Relaxed structures: Pnma Ni2Ge(100) on Pm-3m Ni3Si(110)

3 cells of Ni2Ge(100) on 5 of Ni3Si(110), with [011] along [1-1-2]; the film is strained by +4.6% and −0.7% in the plane and −1.9% along its normal. The learned potential PET-MAD placed the film on the substrate, for up to three pairs of terminations. DFT then relaxed up to 6 Å on each side of the interface, with the rest of the substrate held and the rest of the film rigid, and the same atoms of each slab alone.

The interface (30 Ge, 135 Ni and 25 Si atoms), relaxed in r2SCAN+rVV10:
190
Lattice="-6.9158 4.8902 0 -3.4579 -9.7804 0 0 0 38.4" pbc="T T F"
Ni -3.458 -9.777 7.406
Ni -6.916 -4.887 7.406
Ni -3.458 -4.887 7.406
Ni -6.916 0.004 7.406
Ni -3.458 0.004 7.406
Si -6.915 -7.332 7.504
Si -3.457 -7.332 7.504
Si -6.915 -2.442 7.504
Si -3.457 -2.442 7.504
Si -6.915 2.448 7.504
Ni -5.187 -8.547 8.514
Ni -5.188 -6.119 8.514
Ni -8.645 -3.656 8.514
Ni -5.187 -3.656 8.514
Ni -1.729 -3.656 8.514
Ni -8.645 -1.228 8.514
Ni -5.188 -1.228 8.514
Ni -1.73 -1.228 8.514
Ni -5.187 1.234 8.514
Ni -5.188 3.662 8.514
Ni -6.916 -7.334 9.82
Ni -3.458 -7.334 9.82
Si -10.372 -4.888 9.77
Si -6.914 -4.888 9.77
Si -3.456 -4.888 9.77
Ni -6.916 -2.443 9.82
Ni -3.458 -2.443 9.82
Si -6.914 0.002 9.77
Si -3.456 0.002 9.77
Ni -6.916 2.447 9.82
Ni -8.645 -6.107 10.994
Ni -5.187 -6.107 10.994
Ni -8.645 -3.672 10.994
Ni -5.187 -3.672 10.994
Ni -1.73 -3.672 10.994
Ni -8.645 -1.217 10.994
Ni -5.187 -1.217 10.994
Ni -1.729 -1.217 10.994
Ni -5.187 1.218 10.994
Ni -1.729 1.218 10.994
Si -3.458 -7.335 12.215
Ni -6.916 -4.89 12.215
Ni -3.458 -4.89 12.215
Si -6.916 -2.445 12.215
Si -3.458 -2.445 12.215
Ni -6.916 0 12.215
Ni -3.458 0 12.215
Ni 0 0 12.215
Si -6.916 2.445 12.215
Si -3.458 2.445 12.215
Ni -5.195 -8.541 13.413
Ni -8.642 -3.68 13.428
Ni -5.179 -3.671 13.432
Ni -1.734 -3.675 13.44
Ni -8.638 -1.217 13.433
Ni -5.183 -1.238 13.413
Ni -1.741 -1.213 13.436
Ni -5.179 3.655 13.419
Ni -5.192 -6.101 13.461
Ni -5.181 1.209 13.47
Ni -3.441 -7.333 14.627
Si -6.915 -4.898 14.637
Si -3.461 0.003 14.608
Ni -6.934 2.453 14.628
Ni -6.919 -7.331 14.699
Si -3.448 -4.888 14.695
Ni -6.923 -2.452 14.65
Ni -3.445 -2.468 14.674
Si -6.904 0.007 14.667
Si -0.008 -0.009 14.671
Ni -5.123 -8.588 15.82
Ni -5.188 -1.198 15.813
Ni -5.261 3.7 15.844
Ni -5.1 -6.153 15.932
Ni -8.672 -3.664 15.863
Ni -5.195 -3.685 15.869
Ni -1.666 -3.679 15.912
Ni -8.649 -1.211 15.874
Ni -1.735 -1.248 15.898
Ni -5.269 1.318 15.981
Ni -3.488 0.071 16.922
Ni -6.93 -5.007 17.002
Si -6.884 -2.41 17.048
Si -3.446 -7.371 17.137
Si -6.895 -7.331 17.052
Si -3.466 -2.509 17.097
Ni -3.412 -4.814 17.177
Ni -0.06 -0.059 17.247
Ni -6.834 -0.029 17.161
Si -7.014 2.496 17.155
Ni -5.267 -8.467 18.195
Ni -8.583 -3.732 18.191
Ni -8.616 -1.355 18.248
Ni -5.046 -1.27 18.21
Ni -5.141 3.422 18.231
Ni -5.443 -3.683 18.27
Ni -5.059 -6.04 18.374
Ni -1.558 -3.715 18.392
Ni -2.106 -1.169 18.361
Ni -4.201 1.104 18.956
Ni -7.038 -5.012 19.549
Ni -3.584 -3.049 19.494
Ni -7.124 2.997 19.548
Ge -6.392 0.759 19.67
Ge -2.764 -5.33 20.017
Ge -6.055 -7.172 20.119
Ge -9.389 -4.828 20.138
Ni -1.282 0.542 20.32
Ge -6.126 -2.866 20.372
Ni -8.507 -2.671 20.371
Ni -4.875 -0.909 20.456
Ni -4.936 -4.953 20.743
Ge -2.533 -1.354 20.683
Ni -4.905 2.863 20.708
Ni -1.49 -3.522 20.884
Ni -3.85 -7.154 21.38
Ni -7.205 -0.834 21.395
Ni -3.582 0.837 21.459
Ni -7.504 -4.383 21.91
Ni -4.104 -2.752 21.973
Ni -0.465 -1.153 21.964
Ni -6.242 1.399 22.284
Ni -2.807 -5.035 22.45
Ni -6.256 -6.668 22.453
Ge -8.632 -2.27 22.689
Ge -5.145 -0.633 22.748
Ge -1.559 0.992 22.692
Ge -5.117 3.42 22.986
Ge -5.122 -4.694 23.064
Ge -1.601 -3.081 23.135
Ni -9.683 -4.238 23.346
Ni -6.318 -2.607 23.33
Ni -2.787 -0.96 23.286
Ni -4.038 -6.805 23.868
Ni -7.496 -0.297 23.858
Ni -4.078 1.343 23.856
Ni -7.122 -4.971 24.365
Ni -3.637 -3.322 24.386
Ni -7.066 3.201 24.398
Ni -8.339 -2.662 25.014
Ni -4.881 -1.032 25.014
Ni -1.423 0.598 25.014
Ge -6.035 -7.064 25.165
Ge -2.577 -5.434 25.165
Ge -6.035 1.087 25.165
Ge -9.493 -4.619 25.605
Ge -6.035 -2.989 25.605
Ge -2.577 -1.358 25.605
Ni -4.881 -5.106 25.755
Ni -1.423 -3.476 25.755
Ni -4.881 3.044 25.755
Ni -3.668 -7.36 26.336
Ni -7.126 -0.839 26.336
Ni -3.668 0.791 26.336
Ni -7.457 -4.455 26.863
Ni -3.999 -2.825 26.863
Ni -0.541 -1.194 26.863
Ni -6.229 -6.698 27.47
Ni -2.771 -5.068 27.47
Ni -6.229 1.453 27.47
Ge -8.557 -2.287 27.64
Ge -5.099 -0.657 27.64
Ge -1.641 0.973 27.64
Ge -5.048 -4.771 28.103
Ge -1.59 -3.141 28.103
Ge -5.048 3.379 28.103
Ni -9.685 -4.297 28.222
Ni -6.228 -2.667 28.222
Ni -2.77 -1.037 28.222
Ni -3.967 -6.923 28.758
Ni -7.425 -0.403 28.758
Ni -3.967 1.227 28.758
Ni -7.089 -4.908 29.369
Ni -3.631 -3.278 29.369
Ni -7.089 3.242 29.369
Ni -8.287 -2.777 29.884
Ni -4.829 -1.147 29.884
Ni -1.371 0.483 29.884
Ni -4.778 -5.208 30.43
Ni -1.32 -3.578 30.43
Ni -4.778 2.943 30.43
Ge -5.912 -7.21 30.532
Ge -2.454 -5.58 30.532
Ge -5.912 0.94 30.532
Ge -9.407 -4.741 30.611
Ge -5.949 -3.111 30.611
Ge -2.491 -1.481 30.611
Ni -3.581 -7.553 31.033
Ni -7.039 -1.032 31.033
Ni -3.581 0.598 31.033

The strained slab of Pnma Ni2Ge(100) alone (30 Ge and 60 Ni atoms), relaxed in r2SCAN+rVV10:
90
Lattice="-6.9158 4.8902 0 -3.4579 -9.7804 0 0 0 25.6" pbc="T T F"
Ni -7.053 -5.105 7.127
Ni -3.595 -3.473 7.127
Ni -7.055 3.046 7.127
Ge -5.982 -7.16 7.559
Ge -2.524 -5.528 7.56
Ge -9.386 -4.754 7.609
Ge -5.93 -3.124 7.612
Ge -2.473 -1.491 7.615
Ge -5.984 0.992 7.56
Ni -8.264 -2.738 7.765
Ni -4.808 -1.108 7.766
Ni -1.346 0.523 7.765
Ni -4.843 -5.21 8.296
Ni -1.386 -3.578 8.298
Ni -4.844 2.94 8.296
Ni -3.642 -7.346 8.793
Ni -7.102 -0.826 8.793
Ni -3.641 0.802 8.792
Ni -7.46 -4.443 9.406
Ni -4.002 -2.813 9.406
Ni -0.543 -1.183 9.406
Ni -6.231 -6.726 9.932
Ni -2.773 -5.096 9.933
Ni -6.231 1.425 9.933
Ge -8.521 -2.322 10.086
Ge -5.064 -0.692 10.086
Ge -1.605 0.938 10.086
Ge -5.105 -4.709 10.525
Ge -1.647 -3.079 10.527
Ge -5.105 3.441 10.525
Ni -9.707 -4.241 10.736
Ni -6.249 -2.611 10.735
Ni -2.791 -0.981 10.735
Ni -4.029 -6.86 11.276
Ni -7.487 -0.341 11.276
Ni -4.029 1.29 11.276
Ni -7.096 -4.957 11.832
Ni -3.638 -3.326 11.831
Ni -7.095 3.194 11.832
Ni -8.34 -2.666 12.431
Ni -4.882 -1.035 12.431
Ni -1.424 0.595 12.431
Ge -6.036 -7.067 12.583
Ge -2.578 -5.437 12.583
Ge -6.036 1.083 12.583
Ge -9.494 -4.622 13.023
Ge -6.036 -2.992 13.023
Ge -2.578 -1.362 13.023
Ni -4.882 -5.11 13.172
Ni -1.424 -3.48 13.172
Ni -4.882 3.04 13.172
Ni -3.669 -7.363 13.754
Ni -7.127 -0.843 13.754
Ni -3.669 0.787 13.754
Ni -7.458 -4.458 14.28
Ni -4 -2.828 14.28
Ni -0.542 -1.198 14.28
Ni -6.229 -6.701 14.887
Ni -2.772 -5.071 14.887
Ni -6.229 1.449 14.887
Ge -8.557 -2.291 15.058
Ge -5.099 -0.661 15.058
Ge -1.642 0.969 15.058
Ge -5.049 -4.775 15.521
Ge -1.591 -3.144 15.521
Ge -5.049 3.376 15.521
Ni -9.686 -4.301 15.64
Ni -6.228 -2.671 15.64
Ni -2.77 -1.041 15.64
Ni -3.967 -6.927 16.176
Ni -7.425 -0.406 16.176
Ni -3.967 1.224 16.176
Ni -7.09 -4.912 16.786
Ni -3.632 -3.282 16.786
Ni -7.09 3.238 16.786
Ni -8.287 -2.78 17.302
Ni -4.83 -1.15 17.302
Ni -1.372 0.48 17.302
Ni -4.779 -5.211 17.848
Ni -1.321 -3.581 17.848
Ni -4.779 2.939 17.848
Ge -5.912 -7.213 17.949
Ge -2.454 -5.583 17.949
Ge -5.912 0.937 17.949
Ge -9.408 -4.745 18.029
Ge -5.95 -3.115 18.029
Ge -2.492 -1.485 18.029
Ni -3.582 -7.556 18.451
Ni -7.04 -1.036 18.451
Ni -3.582 0.594 18.451

The interface (30 Ge, 135 Ni and 25 Si atoms), relaxed in r2SCAN+rVV10:
190
Lattice="-6.9158 4.8902 0 -3.4579 -9.7804 0 0 0 38.4" pbc="T T F"
Ni -8.644 -5.696 7.242
Ni -5.186 -5.696 7.242
Ni -8.644 -0.806 7.242
Ni -5.186 -0.806 7.242
Ni -1.728 -0.806 7.242
Ni -6.915 -7.3 8.222
Ni -3.457 -7.3 8.222
Ni -6.915 -2.409 8.222
Ni -3.457 -2.409 8.222
Ni -6.915 2.481 8.222
Si -3.457 -9.724 8.325
Si -6.915 -4.833 8.325
Si -3.457 -4.833 8.325
Si -6.915 0.057 8.325
Si -3.457 0.057 8.325
Ni -8.645 -3.712 9.351
Ni -5.187 -3.712 9.351
Ni -1.73 -3.712 9.351
Ni -5.187 1.178 9.351
Ni -1.729 1.178 9.351
Ni -5.187 -6.178 9.518
Ni -8.645 -1.288 9.518
Ni -5.187 -1.288 9.518
Ni -1.729 -1.288 9.518
Ni -5.187 3.602 9.518
Ni -3.459 -9.768 10.684
Si -3.456 -7.343 10.661
Ni -6.917 -4.878 10.684
Ni -3.459 -4.878 10.684
Si -6.913 -2.453 10.661
Si -3.455 -2.453 10.661
Ni -6.917 0.012 10.684
Ni -3.459 0.012 10.684
Si -6.913 2.437 10.661
Si -3.455 2.437 10.661
Ni -5.187 -8.536 11.863
Ni -8.645 -6.096 11.912
Ni -5.187 -6.096 11.912
Ni -8.645 -3.646 11.863
Ni -5.187 -3.646 11.863
Ni -1.729 -3.646 11.863
Ni -8.645 -1.206 11.912
Ni -5.187 -1.206 11.912
Ni -1.729 -1.206 11.912
Ni -5.187 1.244 11.863
Ni -3.458 -7.335 13.105
Si -6.916 -4.89 13.105
Si -3.458 -4.89 13.105
Ni -6.916 -2.445 13.105
Ni -3.458 -2.445 13.105
Si -6.916 0 13.105
Si -3.458 0 13.105
Si 0 0 13.105
Ni -6.916 2.445 13.105
Ni -3.458 2.445 13.105
Ni -5.179 -6.131 14.336
Ni -8.647 -3.673 14.312
Ni -5.189 -3.676 14.288
Ni -1.72 -3.661 14.337
Ni -8.639 -1.217 14.315
Ni -5.196 -1.219 14.322
Ni -5.206 1.228 14.346
Ni -1.72 1.206 14.302
Ni -5.189 3.656 14.347
Ni -1.726 -1.233 14.361
Si -3.471 -7.345 15.531
Ni -6.902 -4.911 15.529
Ni -3.462 -4.867 15.518
Si -6.903 -2.44 15.515
Ni -3.469 0.02 15.517
Si -3.454 -2.421 15.563
Ni -6.927 0.013 15.584
Si -3.453 2.43 15.576
Si -6.921 2.45 15.573
Ni -6.902 4.882 15.556
Ni -8.578 -3.683 16.742
Ni -5.183 -3.64 16.692
Ni -8.702 -1.244 16.709
Ni -5.155 -1.198 16.742
Ni -1.755 1.226 16.732
Ni -5.19 -6.102 16.77
Ni -1.751 -3.63 16.822
Ni -5.127 3.621 16.806
Ni -1.735 -1.164 16.852
Ni -5.21 1.208 16.862
Ni -3.486 -7.465 17.938
Si -10.24 -4.933 17.892
Si -3.412 -4.84 17.906
Ni -6.892 -2.347 17.91
Si -3.492 0.03 17.907
Si -6.954 -4.953 18.014
Si -7.067 -0.008 18.002
Ni -6.948 2.465 18.032
Ni -3.465 -2.376 18.065
Ni -3.414 2.357 18.13
Ni -5.202 -3.744 19.018
Ni -5.097 -6.028 19.112
Ni -8.818 -1.256 19.089
Ni -1.625 0.812 19.145
Ni -8.495 -3.618 19.156
Ni -5.226 -1.018 19.161
Ni -5.184 3.616 19.322
Ni -1.778 -3.547 19.428
Ge -6.078 1.539 20.039
Ge -2.75 -1.368 20.164
Ni -3.911 0.758 20.226
Ge -6.532 -2.558 20.406
Ni -3.744 -7.302 20.559
Ge -9.896 -4.634 20.578
Ni -7.239 -0.344 20.564
Ni -6.905 -4.888 20.653
Ge -6.194 -7.148 20.759
Ge -2.925 -5.119 20.832
Ni -4.1 -3.08 21.029
Ni -7.487 3.157 20.974
Ni -8.491 -2.845 21.612
Ni -1.713 0.585 21.628
Ni -5.126 -0.917 21.654
Ni -4.877 2.706 21.882
Ni -4.878 -5.502 22.052
Ni -1.507 -3.796 22.132
Ni -2.738 -1.549 22.644
Ni -6.122 -3.182 22.699
Ge -3.83 0.608 22.834
Ge -3.788 -7.624 22.89
Ni -9.642 -4.89 22.863
Ge -7.277 -1.044 22.862
Ge -7.299 -5.153 23.055
Ge -3.845 -3.533 23.309
Ge -7.338 2.945 23.287
Ni -6.12 -7.254 23.439
Ni -2.664 -5.655 23.461
Ni -6.11 0.911 23.459
Ni -8.357 -3.037 24.059
Ni -4.926 -1.382 24.065
Ni -1.517 0.231 24.073
Ni -5.347 -4.942 24.522
Ni -5.232 3.195 24.487
Ni -1.85 -3.321 24.576
Ni -4.06 -7.228 25.183
Ni -7.518 -0.708 25.183
Ni -4.06 0.922 25.183
Ge -9.822 -4.457 25.335
Ge -6.364 -2.826 25.335
Ge -2.906 -1.196 25.335
Ge -6.364 -6.902 25.775
Ge -2.906 -5.272 25.775
Ge -6.364 1.249 25.775
Ni -7.518 -4.784 25.924
Ni -4.06 -3.154 25.924
Ni -0.602 -1.524 25.924
Ni -8.731 -2.53 26.506
Ni -5.273 -0.9 26.506
Ni -1.815 0.73 26.506
Ni -4.942 -5.436 27.032
Ni -1.484 -3.805 27.032
Ni -4.942 2.715 27.032
Ni -9.628 -4.823 27.639
Ni -6.17 -3.192 27.639
Ni -2.712 -1.562 27.639
Ge -3.843 -7.603 27.81
Ge -7.3 -1.083 27.81
Ge -3.842 0.548 27.81
Ge -7.351 -5.119 28.273
Ge -3.893 -3.489 28.273
Ge -7.351 3.031 28.273
Ni -6.172 -7.223 28.392
Ni -2.714 -5.593 28.392
Ni -6.172 0.927 28.392
Ni -8.433 -2.967 28.927
Ni -4.975 -1.337 28.927
Ni -1.517 0.293 28.927
Ni -5.31 -4.982 29.538
Ni -1.852 -3.352 29.538
Ni -5.31 3.168 29.538
Ni -4.112 -7.113 30.054
Ni -7.57 -0.593 30.054
Ni -4.112 1.037 30.054
Ni -7.621 -4.682 30.6
Ni -4.163 -3.052 30.6
Ni -0.705 -1.422 30.6
Ge -9.945 -4.31 30.701
Ge -6.487 -2.68 30.701
Ge -3.03 -1.05 30.701
Ge -6.45 -6.779 30.781
Ge -2.992 -5.149 30.781
Ge -6.45 1.371 30.781
Ni -8.818 -2.338 31.203
Ni -5.36 -0.708 31.203
Ni -1.902 0.922 31.203

The interface (30 Ge, 135 Ni and 25 Si atoms), relaxed in r2SCAN+rVV10:
190
Lattice="-6.9158 4.8902 0 -3.4579 -9.7804 0 0 0 38.4" pbc="T T F"
Ni -8.643 -6.077 7.39
Ni -5.185 -6.077 7.39
Ni -8.644 -3.696 7.391
Ni -5.186 -3.696 7.391
Ni -1.728 -3.696 7.391
Ni -8.643 -1.187 7.39
Ni -5.185 -1.187 7.39
Ni -1.727 -1.187 7.39
Ni -5.186 1.194 7.391
Ni -1.728 1.194 7.391
Si -10.371 -4.888 8.448
Si -6.913 -4.888 8.448
Si -3.455 -4.888 8.448
Si -6.913 0.003 8.448
Si -3.455 0.003 8.448
Ni -6.915 -7.332 8.531
Ni -3.457 -7.332 8.531
Ni -6.915 -2.442 8.531
Ni -3.457 -2.442 8.531
Ni -6.915 2.448 8.531
Ni -5.187 -8.556 9.751
Ni -8.644 -6.111 9.753
Ni -5.186 -6.111 9.753
Ni -8.645 -3.666 9.751
Ni -5.187 -3.666 9.751
Ni -1.729 -3.666 9.751
Ni -8.644 -1.221 9.753
Ni -5.186 -1.221 9.753
Ni -1.728 -1.221 9.753
Ni -5.187 1.224 9.751
Si -6.913 -7.334 10.945
Si -3.456 -7.334 10.945
Ni -6.916 -4.889 10.944
Ni -3.458 -4.889 10.944
Si -6.913 -2.444 10.945
Si -3.455 -2.444 10.945
Ni -6.916 0.001 10.944
Ni -3.458 0.001 10.944
Ni 0 0.001 10.944
Si -6.913 2.446 10.945
Ni -5.187 -6.113 12.164
Ni -8.645 -3.668 12.164
Ni -5.187 -3.668 12.164
Ni -1.729 -3.668 12.164
Ni -8.645 -1.223 12.164
Ni -5.187 -1.223 12.164
Ni -1.729 -1.223 12.164
Ni -5.187 1.223 12.164
Ni -1.729 1.223 12.164
Ni -5.187 3.668 12.164
Ni -6.916 -7.332 13.387
Ni -3.464 -7.344 13.388
Si -6.91 -4.885 13.354
Si -3.45 -4.891 13.367
Ni -6.91 -2.456 13.395
Ni -3.453 -2.446 13.392
Si -6.913 -0.007 13.366
Si -3.46 0 13.366
Si -0.012 0 13.373
Ni -6.921 2.442 13.386
Ni -8.653 -6.097 14.573
Ni -5.176 -6.096 14.586
Ni -8.657 -3.672 14.6
Ni -5.153 -3.657 14.629
Ni -1.726 -3.668 14.626
Ni -8.646 -1.238 14.608
Ni -5.179 -1.225 14.599
Ni -1.74 -1.227 14.627
Ni -5.186 1.228 14.604
Ni -1.755 1.238 14.643
Si -3.491 -7.342 15.813
Ni -6.907 -4.89 15.774
Ni -3.415 -4.897 15.817
Si -6.91 -2.467 15.816
Ni -6.913 -0.011 15.796
Ni -3.464 -0.022 15.82
Ni -0.055 0.022 15.818
Si -3.447 2.435 15.81
Si -6.942 2.45 15.791
Si -3.401 -2.473 15.866
Ni -5.179 -6.132 17.034
Ni -8.688 -3.678 17.014
Ni -5.169 -1.297 17.027
Ni -5.246 1.238 17.049
Ni -5.286 3.655 16.956
Ni -5.13 -3.715 17.116
Ni -1.674 -1.259 17.128
Ni -8.601 -1.244 17.085
Ni -1.593 -3.692 17.194
Ni -1.804 1.165 17.195
Si -3.39 -4.987 18.121
Si -6.944 -4.819 18.058
Si -6.793 -0.115 18.14
Si -3.654 0.032 18.146
Ni -3.499 -7.35 18.241
Ni -7.022 -7.154 18.204
Si -6.815 4.817 18.24
Ni -6.94 -2.545 18.282
Ni -3.373 -2.513 18.363
Ni -5.969 2.546 19.01
Ni -8.742 -3.704 19.494
Ni -5.226 -1.436 19.484
Ni -1.895 -0.263 19.454
Ge -1.285 -2.624 19.596
Ni -3.22 -5.969 20.233
Ge -7.703 -5.863 20.186
Ge -4.35 -3.808 20.165
Ni -6.712 0.521 20.284
Ge -7.791 -1.554 20.356
Ni -2.955 1.93 20.362
Ge -4.145 -8.127 20.459
Ni -6.602 -3.668 20.684
Ni -6.625 4.303 20.654
Ge -4.32 0.162 20.846
Ni -3.131 -1.943 20.913
Ni -2.006 -4.206 21.433
Ni -5.451 -5.788 21.451
Ni -5.353 2.234 21.495
Ni -9.159 -2.904 21.879
Ni -5.877 -1.326 21.923
Ni -2.147 0.252 21.968
Ni -0.981 -2.045 22.292
Ni -7.962 -5.24 22.462
Ni -4.489 -3.566 22.523
Ge -6.758 -7.344 22.731
Ge -3.358 -5.714 22.686
Ge -6.851 0.783 22.731
Ge -10.26 -4.919 22.993
Ge -6.821 -3.267 23.03
Ge -3.276 -1.638 23.185
Ni -4.475 -7.667 23.316
Ni -4.506 0.475 23.317
Ni -7.998 -1.169 23.358
Ni -5.737 -5.351 23.895
Ni -2.252 -3.741 23.884
Ni -5.762 2.782 23.883
Ni -8.817 -3.528 24.354
Ni -5.356 -1.867 24.369
Ni -1.833 -0.226 24.411
Ni -3.114 -6.104 25.029
Ni -6.572 0.416 25.029
Ni -3.114 2.047 25.029
Ge -7.726 -5.615 25.18
Ge -4.268 -3.986 25.18
Ge -7.726 2.535 25.18
Ge -4.268 -8.06 25.621
Ge -7.726 -1.54 25.621
Ge -4.268 0.09 25.621
Ni -6.572 -3.658 25.77
Ni -3.114 -2.028 25.77
Ni -6.572 4.492 25.77
Ni -5.36 -5.912 26.352
Ni -1.902 -4.282 26.352
Ni -5.36 2.239 26.352
Ni -9.148 -3.006 26.878
Ni -5.69 -1.376 26.878
Ni -2.232 0.254 26.878
Ni -7.92 -5.249 27.485
Ni -4.462 -3.619 27.485
Ni -1.004 -1.989 27.485
Ge -6.79 -7.359 27.656
Ge -3.332 -5.729 27.656
Ge -6.79 0.791 27.656
Ge -10.197 -4.953 28.119
Ge -6.739 -3.323 28.119
Ge -3.281 -1.693 28.119
Ni -4.461 -7.739 28.238
Ni -7.919 -1.219 28.238
Ni -4.461 0.411 28.238
Ni -5.658 -5.475 28.773
Ni -2.2 -3.845 28.773
Ni -5.658 2.675 28.773
Ni -8.78 -3.46 29.384
Ni -5.322 -1.83 29.384
Ni -1.865 -0.2 29.384
Ni -3.062 -6.219 29.899
Ni -6.52 0.301 29.899
Ni -3.062 1.931 29.899
Ni -6.469 -3.759 30.446
Ni -3.011 -2.13 30.446
Ni -6.469 4.391 30.446
Ge -7.603 -5.762 30.547
Ge -4.145 -4.132 30.547
Ge -7.603 2.389 30.547
Ge -4.182 -8.183 30.627
Ge -7.64 -1.663 30.627
Ge -4.182 -0.033 30.627
Ni -5.272 -6.104 31.048
Ni -1.815 -4.474 31.048
Ni -5.272 2.046 31.048
